Relaxed crystal structures

Pb16Tm7ScSb8O48 (C2), relaxed in r2SCANh:
{"group": "C2", "cell": {"a": 20.132, "b": 11.612, "c": 11.727, "beta": 125.51}, "sites": [["Pb", "4c", 0.1223, 0, 0.8642], ["Pb", "4c", 0.1233, 0.4654, 0.3687], ["Pb", "4c", 0.1234, 0.7543, 0.6273], ["Pb", "4c", 0.1233, 0.9667, 0.3708], ["Pb", "4c", 0.124, 0.5023, 0.8687], ["Pb", "4c", 0.1265, 0.2492, 0.6311], ["Pb", "4c", 0.1261, 0.7149, 0.1307], ["Pb", "4c", 0.1269, 0.2142, 0.1319], ["Tm", "2a", 0, 0.4804, 0], ["Tm", "2a", 0, 0.9812, 0], ["Tm", "2b", 0, 0.4848, 0.5], ["Tm", "4c", 0.2497, 0.2357, 0.0006], ["Tm", "4c", 0.2495, 0.7321, 0.4995], ["Sc", "2b", 0, 0.986, 0.5], ["Sb", "4c", 0.0004, 0.2322, 0.2521], ["Sb", "4c", 0.0001, 0.7345, 0.251], ["Sb", "4c", 0.2488, 0.9842, 0.749], ["Sb", "4c", 0.2499, 0.9834, 0.2498], ["O", "4c", 0.0101, 0.1007, 0.6468], ["O", "4c", 0.0112, 0.3629, 0.1541], ["O", "4c", 0.0114, 0.6041, 0.6526], ["O", "4c", 0.0114, 0.8647, 0.1544], ["O", "4c", 0.0185, 0.8456, 0.6399], ["O", "4c", 0.0215, 0.3421, 0.6453], ["O", "4c", 0.0206, 0.6248, 0.145], ["O", "4c", 0.0227, 0.1228, 0.1489], ["O", "4c", 0.1176, 0.2109, 0.8953], ["O", "4c", 0.1183, 0.7155, 0.8956], ["O", "4c", 0.1184, 0.753, 0.3979], ["O", "4c", 0.1188, 0.2541, 0.3988], ["O", "4c", 0.128, 0.9657, 0.6027], ["O", "4c", 0.1314, 0.005, 0.1006], ["O", "4c", 0.1317, 0.4629, 0.6009], ["O", "4c", 0.1321, 0.5041, 0.1044], ["O", "4c", 0.2273, 0.8743, 0.3526], ["O", "4c", 0.2277, 0.5928, 0.8532], ["O", "4c", 0.2288, 0.0928, 0.8556], ["O", "4c", 0.2316, 0.3761, 0.3584], ["O", "4c", 0.2378, 0.114, 0.3459], ["O", "4c", 0.2385, 0.3532, 0.847], ["O", "4c", 0.2386, 0.8536, 0.846], ["O", "4c", 0.2404, 0.6153, 0.3472]]}

Pb15Tm8ZnSb8O48 (P1), relaxed in r2SCANh:
{"group": "P1", "cell": {"a": 11.613, "b": 11.624, "c": 11.648, "alpha": 60.07, "beta": 120.06, "gamma": 119.91}, "sites": [["Zn", "1a", 0.3808, 0.3843, 0.8064], ["Pb", "1a", 0.6294, 0.1361, 0.1404], ["Pb", "1a", 0.123, 0.1326, 0.606], ["Pb", "1a", 0.8713, 0.3688, 0.3879], ["Pb", "1a", 0.377, 0.372, 0.3623], ["Pb", "1a", 0.623, 0.1335, 0.6294], ["Pb", "1a", 0.1254, 0.1299, 0.1077], ["Pb", "1a", 0.877, 0.3664, 0.8956], ["Pb", "1a", 0.3667, 0.8714, 0.8515], ["Pb", "1a", 0.6337, 0.629, 0.1453], ["Pb", "1a", 0.133, 0.6313, 0.6103], ["Pb", "1a", 0.8668, 0.8795, 0.3858], ["Pb", "1a", 0.3649, 0.8781, 0.3492], ["Pb", "1a", 0.6352, 0.6264, 0.6373], ["Pb", "1a", 0.1323, 0.6285, 0.1076], ["Pb", "1a", 0.873, 0.874, 0.8913], ["Tm", "1a", 0.7491, -0.0011, -0.0017], ["Tm", "1a", 0.2565, 0.0094, 0.9953], ["Tm", "1a", 0.7501, -0.0029, 0.5076], ["Tm", "1a", 0.2504, -0.0005, 0.4995], ["Tm", "1a", 0.7394, 0.499, -0.0046], ["Tm", "1a", 0.2497, 0.4992, 0.9982], ["Tm", "1a", 0.7533, 0.5014, 0.5016], ["Tm", "1a", 0.2478, 0.5054, 0.4923], ["Sb", "1a", 0.0077, 0.252, 0.7539], ["Sb", "1a", 0.5, 0.2499, 0.2517], ["Sb", "1a", -0.0022, 0.2503, 0.2498], ["Sb", "1a", 0.5015, 0.2524, 0.7483], ["Sb", "1a", -0.0006, 0.7511, 0.751], ["Sb", "1a", 0.5003, 0.7516, 0.2488], ["Sb", "1a", -0.001, 0.7501, 0.2477], ["Sb", "1a", 0.4939, 0.7415, 0.7496], ["O", "1a", 0.891, 0.3842, 0.1119], ["O", "1a", 0.0962, 0.1059, 0.8966], ["O", "1a", 0.5979, 0.1106, 0.8572], ["O", "1a", 0.3978, 0.3859, 0.1541], ["O", "1a", 0.1761, 0.3691, 0.6881], ["O", "1a", 0.8507, 0.1252, 0.3396], ["O", "1a", 0.3533, 0.1232, 0.1442], ["O", "1a", 0.6525, 0.378, 0.8557], ["O", "1a", 0.6117, 0.3446, 0.127], ["O", "1a", 0.393, 0.1876, 0.8732], ["O", "1a", 0.8912, 0.1507, 0.1097], ["O", "1a", 0.1024, 0.3433, 0.8969], ["O", "1a", 0.9113, 0.393, 0.6094], ["O", "1a", 0.1006, 0.1132, 0.3889], ["O", "1a", 0.6032, 0.1116, 0.3566], ["O", "1a", 0.4049, 0.3972, 0.6332], ["O", "1a", 0.1435, 0.3742, 0.161], ["O", "1a", 0.8507, 0.1325, 0.8333], ["O", "1a", 0.3524, 0.1249, 0.642], ["O", "1a", 0.6475, 0.3673, 0.3706], ["O", "1a", 0.6079, 0.3394, 0.6176], ["O", "1a", 0.397, 0.1537, 0.3873], ["O", "1a", 0.9058, 0.1582, 0.6094], ["O", "1a", 0.1008, 0.3449, 0.3933], ["O", "1a", 0.9174, 0.9034, 0.1121], ["O", "1a", 0.0815, 0.5988, 0.8893], ["O", "1a", 0.5421, 0.5627, 0.8411], ["O", "1a", 0.4196, 0.9062, 0.1468], ["O", "1a", 0.1436, 0.8418, 0.6594], ["O", "1a", 0.8541, 0.6563, 0.3383], ["O", "1a", 0.3562, 0.6543, 0.1104], ["O", "1a", 0.6424, 0.8284, 0.8969], ["O", "1a", 0.6348, 0.8484, 0.1453], ["O", "1a", 0.3581, 0.651, 0.8496], ["O", "1a", 0.8636, 0.6497, 0.1084], ["O", "1a", 0.1322, 0.8573, 0.8844], ["O", "1a", 0.9183, 0.9039, 0.6113], ["O", "1a", 0.0775, 0.5949, 0.383], ["O", "1a", 0.5829, 0.5971, 0.3531], ["O", "1a", 0.4211, 0.9032, 0.6548], ["O", "1a", 0.144, 0.8456, 0.1565], ["O", "1a", 0.8529, 0.6606, 0.8402], ["O", "1a", 0.3474, 0.6643, 0.5971], ["O", "1a", 0.645, 0.8461, 0.3906], ["O", "1a", 0.6331, 0.8385, 0.6517], ["O", "1a", 0.3666, 0.652, 0.353], ["O", "1a", 0.866, 0.6456, 0.6173], ["O", "1a", 0.1319, 0.8518, 0.3857]]}
